Relaxed surfaces of GdIn6GaSe20 (P21)

Miller indices refer to the conventional cell with roughly a = 12.9 Å, b = 16.1 Å, c = 9.2 Å, beta = 124.3°. A slab's termination, or an adsorbate's site, needn't be the most stable one. Unless it was free, the lattice is the bulk crystal's, which may come from another functional.

A (20-1) slab (4 Ga, 4 Gd, 24 In and 80 Se atoms, net moment 28 μB), relaxed in r2SCAN+rVV10:
112
Lattice="15.4456 0 0 0 16.0821 0 0 0 26.0449" pbc="T T F"
Se 7.704 15.407 7.521
Se 15.127 1.881 7.945
Se 7.18 4.033 7.857
Se 15.117 13.886 7.916
Se 14.856 5.874 8.05
Se 11.023 8.215 7.994
Se 11.199 0.05 8.085
Se 14.661 9.89 8.076
Se 7.343 11.562 8.064
Se 11.02 4.048 8.234
Se 3.127 6.001 8.226
Se 7.17 7.863 8.16
Se 3.198 10.106 8.215
Se 11.099 12.035 8.181
Se 3.716 14.237 8.299
Se 3.526 1.842 8.421
In 12.728 14.079 8.713
In 12.738 2.11 8.77
In 4.793 4.079 8.802
In 12.469 6.198 8.834
In 4.693 8.043 8.791
Ga 12.42 10.065 8.829
In 4.928 12.016 8.83
Gd 5.677 0.096 9.228
Se 7.822 2.36 9.415
Se 7.849 14.138 9.528
Se 0.194 0.402 9.774
Se 0.089 12.409 9.779
Se 15.388 4.38 9.859
Se 15.298 8.45 9.878
Se 7.716 6.45 10.055
Se 7.714 10.232 10.081
In 10.628 0.052 10.675
Gd 10.142 8.219 10.7
Ga 3.141 1.942 10.838
In 10.636 12.157 10.812
In 3.042 14.177 10.845
In 10.582 4.003 10.858
In 2.747 6 10.908
In 2.777 10.118 10.887
Se 12.185 10.084 11.288
Se 8.176 15.817 11.332
Se 12.219 1.998 11.428
Se 4.335 8.024 11.404
Se 12.232 14.141 11.366
Se 0.869 1.868 11.548
Se 8.15 3.48 11.513
Se 4.41 3.973 11.454
Se 11.943 6.139 11.461
Se 4.507 12.014 11.474
Se 0.625 13.899 11.59
Se 0.358 5.856 11.726
Se 0.37 9.954 11.685
Se 4.459 0.085 11.815
Se 8.273 11.871 11.756
Se 7.765 7.78 12.015
Se 14.385 15.821 14.03
Se 2.245 8.126 14.23
Se 13.877 3.83 14.289
Se 6.346 13.897 14.319
Se 6.335 1.913 14.359
Se 6.08 5.858 14.455
Se 5.836 9.909 14.497
Se 14 11.521 14.532
Se 2.198 3.973 14.571
Se 9.932 10.039 14.616
Se 2.295 12.014 14.591
Se 10.207 14.18 14.584
Se 2.37 16.065 14.641
Se 9.918 6.1 14.679
Se 13.974 7.776 14.713
Se 9.965 2.043 14.756
In 3.958 14.041 15.137
In 3.927 2.077 15.158
In 11.514 4.116 15.233
In 3.663 6.136 15.2
Ga 3.564 9.983 15.206
In 11.569 12.044 15.186
Gd 12.008 0.178 15.345
In 11.523 8.094 15.37
Se 14.436 2.191 15.964
Se 14.434 14.491 15.99
Se 6.852 0.409 16.167
Se 6.762 12.421 16.186
Se 6.616 4.368 16.266
Se 6.511 8.443 16.27
Se 14.302 6.097 16.517
Se 14.328 10.401 16.63
Gd 1.028 8.137 16.817
Ga 9.73 2.024 17.216
In 1.777 3.975 17.215
In 1.912 12.12 17.243
In 9.681 14.239 17.21
In 2.012 0.002 17.254
In 9.422 6.038 17.331
In 9.412 10.151 17.275
Se 3.178 9.883 17.624
Se 2.989 6.196 17.745
Se 3.506 2.065 17.83
Se 11.131 12.089 17.811
Se 3.577 14.042 17.819
Se 11.051 3.994 17.864
Se 14.98 15.904 17.885
Se 7.49 1.849 17.969
Se 14.807 3.521 17.981
Se 10.951 8.091 17.96
Se 7.294 13.915 17.995
Se 11.127 0.174 18.051
Se 7.033 5.845 18.129
Se 7.024 9.922 18.1
Se 14.97 12.074 18.187
Se 14.446 7.365 18.524

A (10-1) slab (4 Ga, 4 Gd, 24 In and 80 Se atoms, net moment 28 μB), relaxed in r2SCAN+rVV10 with the first 60 atoms held:
112
Lattice="10.8031 0 0 0 16.0821 0 0 0 33.6323" pbc="T T F"
Se 6.402 14.456 12.149
Se 6.366 2.267 12.178
Se 6.132 10.308 12.449
Se 6.095 6.415 12.478
Se 9.968 8.152 12.759
Se 9.762 3.98 12.957
Se 9.941 12.001 12.967
Se 9.927 16.056 13.047
Se 5.479 3.611 14.001
Se 5.67 15.894 13.985
Se 4.974 7.797 14.055
Se 5.579 11.939 14.133
In 10.634 6.124 14.295
Ga 10.63 10.017 14.253
In 0.032 2.06 14.413
Gd 7.659 8.191 14.408
In 0.13 14.042 14.393
In 7.868 3.968 14.846
In 8.024 12.114 14.843
Se 2.096 9.896 14.939
In 8.042 16.051 14.91
Se 2.228 5.819 15.072
Se 2.547 13.93 15.113
Se 2.45 1.898 15.168
Se 8.672 6.118 16.1
Se 9.003 10.02 16.103
Se 8.897 2.004 16.317
Se 9.023 14.03 16.306
Se 1.578 8.425 16.767
Se 1.813 12.388 16.838
Se 1.81 0.384 16.937
Se 1.575 4.347 16.866
Se 5.168 5.989 17.397
Se 5.294 10.045 17.386
Se 5.188 1.979 17.6
Se 5.519 14.159 17.604
Se 0.938 9.939 18.535
Se 0.841 5.889 18.59
Se 1.16 13.86 18.632
Se 1.292 1.855 18.764
In 6.149 8.01 18.793
In 6.167 4.073 18.861
In 6.324 12.009 18.857
Gd 6.533 0.15 19.296
In 3.259 6.001 19.31
In 3.356 10.101 19.29
In 3.558 14.165 19.408
Ga 3.562 1.976 19.45
Se 8.612 3.898 19.57
Se 9.217 15.838 19.648
Se 8.521 7.853 19.718
Se 8.712 11.652 19.703
Se 4.251 3.959 20.736
Se 4.264 8.014 20.657
Se 4.429 12.021 20.746
Se 4.223 0.111 20.945
Se 8.096 14.456 21.226
Se 8.06 2.267 21.255
Se 7.826 10.308 21.525
Se 7.789 6.415 21.554
Se 10.487 7.963 8.123
Se 3.495 5.953 8.289
Se 3.575 10.032 8.328
Se 10.74 16.077 8.335
Se 3.457 1.922 8.535
Se 3.87 14.108 8.571
Se 9.97 6.063 9.422
Se 10.057 9.911 9.371
Se 10.346 14.083 9.536
In 4.463 4.016 9.744
In 4.417 7.974 9.708
Se 10.413 1.842 9.758
In 4.621 11.95 9.813
Gd 4.801 0.116 10.242
In 1.573 5.892 10.188
In 1.645 10.039 10.222
Ga 1.875 1.909 10.418
Se 6.909 3.842 10.439
In 1.922 14.078 10.374
Se 6.796 7.836 10.623
Se 7.022 11.629 10.623
Se 7.491 15.846 10.562
Se 2.521 7.933 11.555
Se 2.58 3.92 11.666
Se 2.727 11.935 11.719
Se 2.53 0.051 11.915
Se 0.923 8.086 21.823
Se 0.706 3.954 22.017
Se 0.8 11.971 22.067
Se 0.802 15.957 22.118
Se 7.179 3.598 23.079
Se 7.356 15.871 23.067
Se 6.697 7.778 23.166
Ga 1.532 9.968 23.303
Se 7.28 11.875 23.264
In 1.69 1.968 23.449
In 1.561 6.063 23.41
Gd 9.399 8.156 23.442
In 1.791 13.973 23.528
In 9.582 3.948 23.877
Se 3.814 9.94 23.922
In 9.723 12.055 23.975
In 9.726 16.016 24.001
Se 4.066 2.062 24.283
Se 3.928 5.852 24.322
Se 4.191 13.718 24.271
Se 10.342 6.088 25.141
Se 10.732 9.956 25.171
Se 10.584 1.995 25.355
Se 3.626 11.736 25.423
Se 10.67 14.008 25.425
Se 3.499 3.935 25.608

A (100) slab (4 Ga, 4 Gd, 24 In and 80 Se atoms, net moment 28 μB), relaxed in r2SCAN+rVV10:
112
Lattice="9.2333 0 0 0 16.0821 0 0 0 39.7639" pbc="T T F"
Se 7.799 7.596 7.375
Se 7.092 9.735 8.04
Se 7.889 12.91 8.199
Se 6.776 4.14 8.367
Se 6.109 6.357 8.608
Se 6.854 14.966 8.755
Gd 8.169 8.218 10.166
In 8.229 4.04 10.469
In 8.637 12.23 10.534
In 8.361 15.914 10.58
Se 0.536 2.02 11.034
Se 0.549 6.04 11.062
Se 0.772 10.105 11.144
Se 0.876 14.198 11.487
Se 6.77 8.042 12.634
Se 6.885 12.136 12.578
Se 6.824 4.193 12.728
Se 6.811 0.055 12.762
Ga 8.303 6.141 13.037
In 8.378 10.032 13.26
In 8.354 2.081 13.356
Se 3.529 6.172 13.405
Se 3.52 10.32 13.475
In 8.376 14.099 13.528
Se 3.62 2.125 13.653
Se 3.729 14.225 13.959
Se 1.894 7.661 14.358
Se 1.974 3.648 14.523
Se 1.928 11.761 14.586
Se 2.026 15.693 14.797
Se 0.162 6.197 15.139
Se 0.309 10.22 15.498
Se 0.34 2.209 15.57
In 4.666 5.978 15.665
In 4.702 10.115 15.689
Se 0.37 14.233 15.753
In 4.772 1.892 15.902
Ga 4.846 14.094 16.043
Se 6.195 8.052 16.325
Se 6.408 15.982 16.411
Se 6.261 4.04 16.478
Se 6.276 12.136 16.458
Se 3.141 6.047 17.912
Se 3.173 10.068 17.915
Se 3.334 14.051 17.985
Se 3.318 1.973 18.134
Se 9.069 8.168 18.285
In 4.733 8.03 18.541
In 4.761 4.089 18.685
In 4.79 11.971 18.691
Se 9.213 4.072 18.823
Se 9.151 12.429 18.885
Gd 5.128 16.009 18.933
Se 9.14 0.136 19.041
Se 7.699 5.721 19.71
Se 7.737 9.577 19.665
Se 7.443 1.536 20.099
Se 7.481 13.762 20.054
Se 6.04 8.177 20.723
Gd 0.819 7.968 20.831
Se 6.029 4.388 20.878
Se 5.967 12.113 20.941
In 1.157 3.93 21.073
In 1.186 12.13 21.079
In 1.213 16.071 21.223
Se 6.111 0.127 21.479
Se 2.628 10.014 21.629
Se 2.773 2.027 21.849
Se 2.613 6.01 21.779
Se 2.806 14.088 21.852
Se 8.904 4.095 23.306
Se 8.919 12.081 23.286
Se 8.985 0.011 23.439
Se 8.772 7.941 23.353
Ga 1.1 6.053 23.721
In 1.175 9.933 23.862
Se 5.576 6.192 24.011
In 1.245 2.074 24.075
In 1.28 14.019 24.099
Se 5.607 10.25 24.194
Se 5.638 2.179 24.266
Se 5.784 14.238 24.625
Se 3.921 7.652 24.967
Se 4.019 3.72 25.177
Se 3.972 11.689 25.241
Se 4.053 15.702 25.406
Se 2.218 6.184 25.805
Se 2.327 10.166 26.111
In 6.804 6.058 26.236
Se 2.427 2.279 26.289
In 6.826 10.122 26.408
Se 2.417 14.213 26.359
In 6.802 1.991 26.504
Ga 6.877 14.182 26.727
Se 8.368 8.096 27.001
Se 8.356 12.234 27.036
Se 8.41 0.001 27.13
Se 8.295 4.095 27.186
Se 5.07 6.157 28.277
Se 5.175 2.064 28.62
Se 5.411 10.061 28.73
Se 5.398 14.081 28.702
In 6.542 4.189 29.23
In 6.819 7.873 29.184
In 6.951 12.081 29.295
Gd 7.011 0.177 29.598
Se 8.325 6.925 31.008
Se 9.071 14.398 31.156
Se 8.404 12.181 31.397
Se 7.291 4.869 31.565
Se 8.088 1.694 31.724
Se 7.381 15.637 32.389
